Relaxed structures from a DFT study of a free-standing 0.47 nm diameter [111] nanowire of W (Im-3m); 3 atoms per repeat

They can include metastable forms, forms that only their symmetry keeps from distorting, and reference structures, such as a clean host or a free molecule. Many lattices were held, and may come from another functional.

A wire (3 W atoms), relaxed in PBEsol:
3
Lattice="2.7477 0 0 0 14 0 0 -7 12.1244" pbc="T F F"
W 0 3.5 4.762
W 0.916 2.374 6.712
W 1.832 4.626 6.712

A wire (3 W atoms, spin-polarized), relaxed in r2SCAN:
3
Lattice="2.7477 0 0 0 14 0 0 -7 12.1244" pbc="T F F"
W 0 3.5 4.757
W 0.916 2.37 6.715
W 1.832 4.63 6.715
